Relaxed surfaces of CdP2N2O6H6 (P21)

Miller indices refer to the conventional cell with roughly a = 11.5 Å, b = 5.6 Å, c = 5.8 Å, beta = 120.0°. A slab's termination, or an adsorbate's site, needn't be the most stable one. Unless it was free, the lattice is the bulk crystal's, which may come from another functional.

A (10-1) slab (4 Cd, 24 H, 8 N, 24 O and 8 P atoms), relaxed in r2SCAN+D4:
68
Lattice="5.6139 0 0 0 10.0305 0 0 0 25.7667" pbc="T T F"
H 4.902 9.691 6.941
O 2.168 8.865 7.318
H 2.34 6.432 7.573
O 5.189 6.603 7.607
H 4.963 8.205 7.727
N 4.726 9.241 7.834
O 0.359 4.274 8.282
P 3.013 9.397 8.407
N 2.033 6.226 8.522
H 5.373 9.632 8.52
P 0.29 5.759 8.604
O 2.885 0.869 8.694
Cd 1.551 2.591 8.891
H 2.593 5.464 8.931
H 2.236 7.084 9.067
O 3.1 8.568 9.682
O 2.915 3.909 9.95
O 5.595 6.074 10.061
O 0.184 1.569 10.275
H 2.734 0.638 10.493
H 5.376 4.72 10.997
H 5.156 3.051 11.125
Cd 4.374 7.528 11.346
O 0.168 9.279 11.295
N 2.345 0.708 11.443
P 3.176 4.253 11.405
P 0.574 0.68 11.451
N 4.905 3.96 11.541
O 3.011 5.731 11.682
H 2.641 1.606 11.867
H 2.69 9.927 12.011
O 2.545 3.322 12.406
H 5.234 3.99 12.531
O 0.267 1.312 12.795
O 3.074 8.68 12.972
H 2.427 6.002 13.236
O 5.351 6.671 13.361
H 5.497 0.066 13.755
H 5.448 8.387 13.9
O 0.204 4.262 14.085
N 2.098 6.033 14.226
P 3.381 9.313 14.316
N 5.152 9.284 14.324
Cd 1.567 2.464 14.421
P 0.369 5.74 14.361
O 2.975 0.714 14.472
H 2.349 6.942 14.642
H 2.569 5.273 14.77
H 5.541 9.355 15.274
O 2.991 8.424 15.492
O 2.788 3.919 15.706
O 0.108 6.084 15.817
O 0.293 1.424 16.085
H 5.043 2.908 16.7
H 5.4 4.529 16.835
Cd 4.358 7.402 16.876
O 0.078 9.124 17.072
H 2.566 0.361 17.247
N 4.84 3.766 17.244
P 3.097 4.234 17.163
P 0.206 0.595 17.359
O 3.166 5.719 17.485
N 1.919 0.752 17.932
H 2.156 1.788 18.04
O 2.382 3.389 18.16
H 5.147 3.561 18.194
O 4.975 1.128 18.449
H 2.095 0.302 18.826

A (10-1) slab (4 Cd, 24 H, 8 N, 24 O and 8 P atoms), relaxed in r2SCAN+D4:
68
Lattice="5.6139 0 0 0 10.0305 0 0 0 25.8389" pbc="T T F"
H 1.86 0.613 6.687
O 2.345 3.643 7.447
N 1.816 0.975 7.636
O 4.832 1.314 7.632
H 1.985 2.031 7.579
H 5.319 4.388 7.753
H 2.615 0.595 8.149
H 4.841 2.838 8.143
P 0.24 0.584 8.445
N 4.792 3.856 8.44
O 0.149 9.101 8.36
P 3.052 4.288 8.597
O 3.077 5.82 8.559
Cd 4.296 7.562 8.837
H 5.239 3.97 9.367
O 0.51 1.158 9.821
O 2.762 3.719 9.955
O 3.03 8.811 10.104
O 5.595 6.7 10.345
H 2.492 5.983 10.577
H 5.592 0.037 10.894
H 5.532 8.39 11.084
O 0.174 4.3 11.172
Cd 1.6 2.492 11.409
P 0.363 5.765 11.47
N 2.123 6.005 11.531
P 3.425 9.302 11.481
N 5.197 9.288 11.467
O 3.026 0.701 11.753
H 2.393 6.9 11.989
H 2.54 5.211 12.058
H 5.542 9.349 12.451
O 3.121 8.35 12.624
O 5.502 6.22 12.825
O 2.695 3.791 13.014
O 0.314 1.662 13.215
H 2.735 0.662 13.388
H 5.347 4.801 13.781
H 5.2 3.112 13.85
O 0.219 9.31 14.086
N 4.93 4.006 14.308
P 0.618 0.71 14.358
N 2.39 0.723 14.372
P 3.17 4.247 14.369
Cd 4.407 7.52 14.43
O 2.981 5.712 14.667
H 2.725 1.621 14.755
H 2.785 9.975 14.945
H 5.299 4.029 15.262
O 2.788 3.312 15.494
O 0.223 1.2 15.735
O 5.569 6.293 15.884
O 3.317 8.854 16.018
H 2.432 6.041 16.472
Cd 1.489 2.45 17.002
P 0.245 5.724 17.242
O 0.27 4.192 17.28
N 1.985 6.156 17.399
P 3.047 9.428 17.394
O 2.956 0.91 17.479
H 2.034 7.174 17.696
H 5.422 9.417 17.69
H 2.512 5.623 18.086
O 2.025 8.697 18.207
N 4.623 9.037 18.203
H 4.792 7.981 18.26
O 5.152 6.369 18.392
H 4.667 9.399 19.152
